Relaxed structures: P41212 SiO2(001) on Fd-3m Ge(111)

3 cells of SiO2(001) on 5 of Ge(111), with [110] along [1-21]; the film is strained by −1.1% and −4.8% in the plane and +0.5% along its normal. The learned potential PET-MAD placed the film on the substrate, for up to three pairs of terminations. DFT then relaxed up to 6 Å on each side of the interface, with the rest of the substrate held and the rest of the film rigid, and the same atoms of each slab alone.

The interface (70 Ge, 5 H, 66 O and 33 Si atoms), relaxed in r2SCAN+rVV10:
174
Lattice="0 6.9296 0 -10.002 -3.4648 0 0 0 56" pbc="T T F"
H -7.991 -2.309 6.692
H -9.992 1.156 6.692
H -5.991 1.156 6.692
H -1.99 1.156 6.692
H -3.99 4.621 6.692
Ge -7.993 -2.308 8.233
Ge -9.993 1.157 8.233
Ge -5.992 1.157 8.233
Ge -1.992 1.157 8.233
Ge -3.992 4.622 8.233
Ge -9.994 -1.153 9.013
Ge -5.993 -1.153 9.013
Ge -7.994 2.312 9.013
Ge -3.993 2.312 9.013
Ge -1.992 5.776 9.013
Ge -9.995 -1.154 11.458
Ge -5.994 -1.154 11.458
Ge -7.994 2.31 11.458
Ge -3.993 2.311 11.458
Ge -1.993 5.775 11.458
Ge -7.995 0 12.28
Ge -3.994 0 12.28
Ge -9.995 3.465 12.28
Ge -5.994 3.465 12.28
Ge -1.993 3.465 12.28
Ge -8.002 0 14.729
Ge -4.001 0 14.729
Ge 0 0 14.729
Ge -6.001 3.465 14.729
Ge -2 3.465 14.729
Ge -8.002 -2.31 15.545
Ge -6.001 1.155 15.545
Ge -2 1.155 15.545
Ge -4.001 4.62 15.545
Ge 0 4.62 15.545
Ge -8.002 -2.31 17.995
Ge -6.001 1.155 17.995
Ge -2 1.155 17.995
Ge -4.001 4.62 17.995
Ge 0 4.62 17.995
Ge -6.001 -1.155 18.812
Ge -8.002 2.31 18.812
Ge -4.001 2.31 18.812
Ge 0 2.31 18.812
Ge -2 5.775 18.812
Ge -6.001 -1.155 21.262
Ge -8.002 2.31 21.262
Ge -4.001 2.31 21.262
Ge 0 2.31 21.262
Ge -2 5.775 21.262
Ge -8.002 0 22.079
Ge -4.001 0 22.079
Ge 0 0 22.079
Ge -6.001 3.465 22.079
Ge -2 3.465 22.079
Ge -8.01 -0.002 24.494
Ge -2.016 3.436 24.526
Ge -9.993 3.462 24.503
Ge -5.974 3.508 24.546
Ge -4.003 0 24.572
Ge -0.01 4.606 25.281
Ge -8.006 -2.301 25.357
Ge -1.969 1.122 25.399
Ge -6.052 1.19 25.352
Ge -3.957 4.62 25.486
Ge -0.074 4.425 27.673
Ge -8.139 -2.149 27.787
Ge -1.798 1.1 27.842
Ge -6.154 1.259 27.795
Ge -3.892 4.602 28.004
Ge -3.961 2.123 28.445
Ge -6.009 -1.109 28.466
Ge -8.338 2.451 28.532
Ge -1.812 5.704 28.839
Ge -0.004 2.367 29.089
O -3.96 1.476 30.11
O -6.019 -1.011 30.234
O -9.006 2.788 30.222
Si -0.428 5.917 30.942
Si -6.258 -0.246 31.627
Si -4.624 1.623 31.571
O -1.21 0.209 31.69
O -7.799 0.291 31.739
O -5.104 3.192 31.7
O -0.122 4.853 32.141
O -3.382 1.499 32.62
O -6.197 -1.472 32.714
Si -8.979 0.463 32.838
Si -2.243 0.408 32.935
Si -5.691 3.955 33.011
O -3.04 -0.97 33.247
O -9.733 -0.896 33.28
O -6.783 2.891 33.539
O -8.31 1.002 34.225
O -4.652 4.129 34.234
O -1.448 0.869 34.257
Si -0.156 1.768 34.62
Si -3.484 5.171 34.587
Si -6.987 1.803 34.718
O -8.957 -2.692 35.034
O -2.252 4.254 35.031
O -5.728 0.83 35.06
O -3.859 -0.778 35.823
O -0.464 2.687 35.914
O -7.203 2.61 36.089
Si -4.765 0.452 36.35
Si -8.099 3.916 36.35
Si -1.431 3.916 36.35
O -7.202 -1.745 36.769
O -3.868 1.72 36.769
O -0.534 5.185 36.769
O -5.629 0.078 37.659
O -8.963 3.542 37.659
O -2.295 3.542 37.659
Si -6.875 -0.854 38.072
Si -3.541 2.611 38.072
Si -0.207 6.076 38.072
O -8.106 0.1 38.484
O -1.438 0.1 38.484
O -4.772 3.565 38.484
O -6.56 -1.75 39.375
O -9.894 1.715 39.375
O -3.226 1.715 39.375
Si -8.972 0.464 39.795
Si -2.304 0.464 39.795
Si -5.638 3.929 39.795
O -9.87 -0.803 40.215
O -3.201 -0.803 40.215
O -6.535 2.661 40.215
O -8.11 0.84 41.105
O -1.442 0.84 41.105
O -4.776 4.305 41.105
Si -6.862 1.769 41.518
Si -0.194 1.769 41.518
Si -3.528 5.234 41.518
O -8.967 -2.652 41.928
O -5.633 0.813 41.928
O -2.299 4.278 41.928
O -3.841 -0.8 42.821
O -7.176 2.665 42.821
O -0.507 2.665 42.821
Si -4.765 0.452 43.238
Si -8.099 3.916 43.238
Si -1.431 3.916 43.238
O -7.202 -1.745 43.657
O -3.868 1.72 43.657
O -0.534 5.185 43.657
O -5.641 0.095 44.549
O -8.975 3.56 44.549
O -2.306 3.56 44.549
Si -6.888 -0.84 44.953
Si -3.554 2.625 44.953
Si -0.22 6.089 44.953
O -8.145 0.079 45.361
O -1.477 0.079 45.361
O -4.811 3.544 45.361
O -6.558 -1.726 46.262
O -9.892 1.739 46.262
O -3.224 1.739 46.262
Si -9.011 0.446 46.67
Si -2.343 0.446 46.67
Si -5.677 3.91 46.67
O -9.925 -0.823 47.066
O -3.257 -0.823 47.066
O -6.591 2.642 47.066
O -8.147 0.866 47.975
O -1.479 0.866 47.975
O -4.813 4.331 47.975
Si -4.288 -1.109 48.278
Si -7.622 2.355 48.278
Si -0.954 2.355 48.278
O -4.763 -0.09 49.283
O -8.097 3.375 49.283
O -1.429 3.375 49.283

The strained slab of P41212 SiO2(001) alone (66 O and 33 Si atoms), relaxed in r2SCAN+rVV10:
99
Lattice="0 6.9296 0 -10.002 -3.4648 0 0 0 33.6" pbc="T T F"
O -6.754 -1.387 7.189
O -1.862 4.483 7.867
Si -6.815 -0.547 8.444
O -5.638 0.668 8.672
Si -1.233 5.526 8.753
O -8.149 0.319 8.901
O -4.953 3.478 8.883
O -1.617 0.166 8.956
Si -5.023 1.925 9.351
O -6.597 -1.483 9.898
O -0.099 5.234 9.87
O -3.62 1.637 10.083
Si -5.691 4.189 10.147
Si -9.064 0.55 10.165
Si -2.458 0.543 10.284
O -9.84 -0.783 10.643
O -6.266 2.552 10.57
O -3.152 -0.873 10.666
O -8.207 1.019 11.485
O -1.542 0.97 11.539
O -4.853 4.363 11.524
Si -6.872 1.753 11.923
Si -0.209 1.793 11.923
Si -3.555 5.203 11.962
O -9.021 -2.688 12.345
O -5.69 0.745 12.339
O -2.358 4.206 12.353
O -7.105 2.739 13.166
O -0.474 2.689 13.246
O -3.829 -0.794 13.25
Si -4.774 0.452 13.64
Si -8.108 3.917 13.64
Si -1.44 3.917 13.64
O -7.211 -1.744 14.059
O -3.877 1.721 14.059
O -0.543 5.186 14.059
O -5.638 0.078 14.949
O -8.972 3.543 14.949
O -2.304 3.543 14.949
Si -6.884 -0.853 15.361
Si -3.55 2.612 15.361
Si -0.216 6.077 15.361
O -8.114 0.101 15.774
O -1.446 0.101 15.774
O -4.78 3.565 15.774
O -6.569 -1.749 16.665
O -9.903 1.716 16.665
O -3.235 1.716 16.665
Si -8.981 0.465 17.085
Si -2.313 0.465 17.085
Si -5.647 3.93 17.085
O -9.878 -0.803 17.505
O -3.21 -0.803 17.505
O -6.544 2.662 17.505
O -8.118 0.841 18.395
O -1.45 0.841 18.395
O -4.784 4.306 18.395
Si -6.871 1.769 18.808
Si -0.203 1.77 18.808
Si -3.537 5.234 18.808
O -8.976 -2.651 19.218
O -5.642 0.813 19.218
O -2.308 4.278 19.218
O -3.85 -0.799 20.111
O -7.184 2.665 20.111
O -0.516 2.665 20.111
Si -4.774 0.452 20.528
Si -8.108 3.917 20.528
Si -1.44 3.917 20.528
O -7.211 -1.744 20.947
O -3.877 1.721 20.947
O -0.543 5.186 20.947
O -5.649 0.096 21.839
O -8.983 3.561 21.839
O -2.315 3.561 21.839
Si -6.897 -0.84 22.243
Si -3.563 2.625 22.243
Si -0.229 6.09 22.243
O -8.154 0.08 22.651
O -1.486 0.08 22.651
O -4.82 3.545 22.651
O -6.567 -1.725 23.552
O -9.901 1.74 23.552
O -3.233 1.74 23.552
Si -9.02 0.446 23.96
Si -2.352 0.446 23.96
Si -5.686 3.911 23.96
O -9.934 -0.822 24.357
O -3.266 -0.822 24.357
O -6.6 2.643 24.357
O -8.155 0.867 25.265
O -1.487 0.867 25.265
O -4.821 4.332 25.265
Si -4.297 -1.109 25.568
Si -7.631 2.356 25.568
Si -0.963 2.356 25.568
O -4.771 -0.089 26.573
O -8.105 3.375 26.573
O -1.437 3.375 26.573

The interface (70 Ge, 5 H, 66 O and 33 Si atoms), relaxed in r2SCAN+rVV10:
174
Lattice="0 6.9296 0 -10.002 -3.4648 0 0 0 56" pbc="T T F"
H -7.991 -2.309 6.904
H -9.992 1.156 6.904
H -5.991 1.156 6.904
H -1.99 1.156 6.904
H -3.99 4.621 6.904
Ge -7.993 -2.308 8.446
Ge -9.993 1.157 8.446
Ge -5.992 1.157 8.446
Ge -1.992 1.157 8.446
Ge -3.992 4.622 8.446
Ge -9.994 -1.153 9.225
Ge -5.993 -1.153 9.225
Ge -7.994 2.312 9.225
Ge -3.993 2.312 9.225
Ge -1.992 5.776 9.225
Ge -9.995 -1.154 11.67
Ge -5.994 -1.154 11.67
Ge -7.994 2.31 11.67
Ge -3.993 2.311 11.67
Ge -1.993 5.775 11.67
Ge -7.995 0 12.492
Ge -3.994 0 12.492
Ge -9.995 3.465 12.492
Ge -5.994 3.465 12.492
Ge -1.993 3.465 12.492
Ge -8.002 0 14.941
Ge -4.001 0 14.941
Ge 0 0 14.941
Ge -6.001 3.465 14.941
Ge -2 3.465 14.941
Ge -8.002 -2.31 15.758
Ge -6.001 1.155 15.758
Ge -2 1.155 15.758
Ge -4.001 4.62 15.758
Ge 0 4.62 15.758
Ge -8.002 -2.31 18.208
Ge -6.001 1.155 18.208
Ge -2 1.155 18.208
Ge -4.001 4.62 18.208
Ge 0 4.62 18.208
Ge -6.001 -1.155 19.024
Ge -8.002 2.31 19.024
Ge -4.001 2.31 19.024
Ge 0 2.31 19.024
Ge -2 5.775 19.024
Ge -6.001 -1.155 21.474
Ge -8.002 2.31 21.474
Ge -4.001 2.31 21.474
Ge 0 2.31 21.474
Ge -2 5.775 21.474
Ge -8.002 0 22.291
Ge -4.001 0 22.291
Ge 0 0 22.291
Ge -6.001 3.465 22.291
Ge -2 3.465 22.291
Ge -7.995 -0.004 24.713
Ge -3.957 0.013 24.749
Ge -5.998 3.467 24.719
Ge -0.018 0.01 24.807
Ge -2.002 3.453 24.751
Ge -7.978 -2.308 25.544
Ge -5.988 1.146 25.469
Ge -4.001 4.625 25.526
Ge -9.988 1.125 25.554
Ge -2.01 1.201 25.735
Ge -6.096 1.018 27.885
Ge -7.793 -2.238 27.978
Ge -9.903 1.081 28.024
Ge -4.138 4.77 27.958
Ge -2.029 1.283 28.319
Ge -1.965 5.748 28.521
Ge -7.96 2.353 28.644
Ge -4.396 2.49 28.797
Ge -9.773 -1.228 28.996
Ge -5.942 -1.039 29.212
O -5.394 2.889 30.356
O -1.823 5.533 30.415
Si -9 -1.774 31.291
Si -6.583 2.914 31.426
O -7.74 4.098 31.372
O -7.261 1.453 31.697
Si -2.65 5.523 31.704
O -0.307 0.92 31.94
O -3.592 4.333 32.098
O -8.764 -0.542 32.361
O -2.367 -0.388 32.874
Si -8.031 0.777 32.936
O -5.83 3.142 32.881
Si -1.255 0.785 33.212
Si -4.702 4.165 33.306
O -5.32 -1.308 33.554
O -9.047 1.898 33.558
O -2.112 2.106 33.554
O -7.14 0.371 34.24
O -0.476 0.341 34.548
O -3.904 3.689 34.619
Si -5.896 -0.47 34.801
Si -9.204 2.852 34.856
Si -2.532 2.897 34.902
O -7.959 3.808 35.235
O -4.719 0.523 35.284
O -1.352 3.933 35.262
O -6.247 -1.419 36.073
O -2.744 1.943 36.178
O -9.475 1.986 36.189
Si -3.774 0.76 36.558
Si -7.108 4.224 36.558
Si -0.44 4.224 36.558
O -9.545 -0.509 36.977
O -2.877 -0.509 36.977
O -6.211 2.956 36.977
O -7.972 -2.331 37.867
O -4.638 1.134 37.867
O -1.304 4.598 37.867
Si -9.218 -1.4 38.28
Si -5.884 2.065 38.28
Si -2.55 5.53 38.28
O -7.114 1.111 38.693
O -0.447 1.111 38.693
O -3.78 4.576 38.693
O -8.903 -0.504 39.583
O -2.235 -0.504 39.583
O -5.569 2.961 39.583
Si -7.981 0.747 40.004
Si -1.313 0.747 40.004
Si -4.647 4.212 40.004
O -5.544 -1.45 40.424
O -8.878 2.015 40.424
O -2.21 2.015 40.424
O -7.118 0.371 41.313
O -0.45 0.371 41.313
O -3.784 3.836 41.313
Si -5.871 -0.558 41.726
Si -9.205 2.907 41.726
Si -2.537 2.907 41.726
O -4.642 0.398 42.137
O -7.976 3.863 42.137
O -1.308 3.863 42.137
O -6.184 -1.454 43.03
O -9.518 2.011 43.03
O -2.85 2.011 43.03
Si -3.774 0.76 43.447
Si -7.108 4.224 43.447
Si -0.44 4.224 43.447
O -9.545 -0.509 43.866
O -2.877 -0.509 43.866
O -6.211 2.956 43.866
O -7.985 -2.354 44.758
O -4.651 1.111 44.758
O -1.317 4.576 44.758
Si -9.236 -1.418 45.158
Si -5.902 2.047 45.158
Si -2.568 5.512 45.158
O -7.153 1.104 45.542
O -0.485 1.104 45.542
O -3.819 4.569 45.542
O -8.91 -0.541 46.476
O -2.242 -0.541 46.476
O -5.576 2.924 46.476
Si -8.012 0.735 46.87
Si -1.344 0.735 46.87
Si -4.678 4.199 46.87
O -5.62 -1.479 47.264
O -8.954 1.986 47.264
O -2.286 1.986 47.264
O -7.039 0.444 48.13
O -0.371 0.444 48.13
O -3.705 3.909 48.13
Si -5.593 -0.229 48.276
Si -8.927 3.236 48.276
Si -2.259 3.236 48.276
O -4.4 0.322 49.023
O -7.734 3.787 49.023
O -1.066 3.787 49.023

The strained slab of P41212 SiO2(001) alone (66 O and 33 Si atoms), relaxed in r2SCAN+rVV10:
99
Lattice="0 6.9296 0 -10.002 -3.4648 0 0 0 33.6" pbc="T T F"
O -5.681 2.963 7.344
Si -6.464 2.796 8.629
O -0.827 4.517 8.668
O -7.722 4.003 8.809
O -7.249 1.389 9.015
Si -2.127 5.052 9.225
Si -8.831 -1.972 9.255
O -0.333 1.025 9.263
O -3.537 4.334 9.338
O -8.649 -0.576 9.915
O -2.31 -0.474 10.01
O -5.711 3.035 10.106
Si -7.934 0.844 10.333
Si -1.357 0.725 10.503
Si -4.656 4.149 10.504
O -5.416 -1.386 10.813
O -8.981 1.935 10.915
O -2.21 2.022 10.89
O -7.052 0.442 11.636
O -0.496 0.33 11.814
O -3.869 3.761 11.879
Si -5.849 -0.522 12.097
Si -9.227 2.864 12.202
Si -2.559 2.894 12.212
O -4.631 0.429 12.562
O -7.997 3.841 12.561
O -1.323 3.884 12.559
O -6.224 -1.448 13.383
O -9.497 2 13.528
O -2.784 1.973 13.512
Si -3.768 0.744 13.871
Si -7.102 4.208 13.871
Si -0.434 4.208 13.871
O -9.539 -0.525 14.29
O -2.871 -0.525 14.29
O -6.205 2.939 14.29
O -7.966 -2.347 15.18
O -4.632 1.117 15.18
O -1.298 4.582 15.18
Si -9.212 -1.416 15.593
Si -5.878 2.049 15.593
Si -2.544 5.513 15.593
O -7.108 1.095 16.006
O -0.44 1.095 16.006
O -3.774 4.56 16.006
O -8.897 -0.52 16.896
O -2.229 -0.52 16.896
O -5.563 2.945 16.896
Si -7.975 0.731 17.317
Si -1.307 0.731 17.317
Si -4.641 4.196 17.317
O -5.538 -1.466 17.737
O -8.872 1.998 17.737
O -2.204 1.998 17.737
O -7.112 0.355 18.626
O -0.444 0.355 18.626
O -3.778 3.82 18.626
Si -5.865 -0.574 19.039
Si -9.199 2.891 19.039
Si -2.531 2.891 19.039
O -4.636 0.382 19.45
O -7.97 3.847 19.45
O -1.302 3.847 19.45
O -6.178 -1.47 20.343
O -9.512 1.995 20.343
O -2.844 1.995 20.343
Si -3.768 0.744 20.76
Si -7.102 4.208 20.76
Si -0.434 4.208 20.76
O -9.539 -0.525 21.179
O -2.871 -0.525 21.179
O -6.205 2.939 21.179
O -7.979 -2.37 22.071
O -4.645 1.095 22.071
O -1.311 4.559 22.071
Si -9.23 -1.434 22.471
Si -5.896 2.031 22.471
Si -2.562 5.496 22.471
O -7.147 1.088 22.855
O -0.479 1.088 22.855
O -3.813 4.553 22.855
O -8.904 -0.558 23.789
O -2.236 -0.558 23.789
O -5.57 2.907 23.789
Si -8.006 0.719 24.183
Si -1.338 0.718 24.183
Si -4.672 4.183 24.183
O -5.614 -1.495 24.577
O -8.948 1.97 24.577
O -2.28 1.97 24.577
O -7.033 0.428 25.443
O -0.365 0.428 25.443
O -3.699 3.892 25.443
Si -5.587 -0.245 25.589
Si -8.921 3.219 25.589
Si -2.253 3.22 25.589
O -4.394 0.306 26.336
O -7.728 3.77 26.336
O -1.06 3.77 26.336
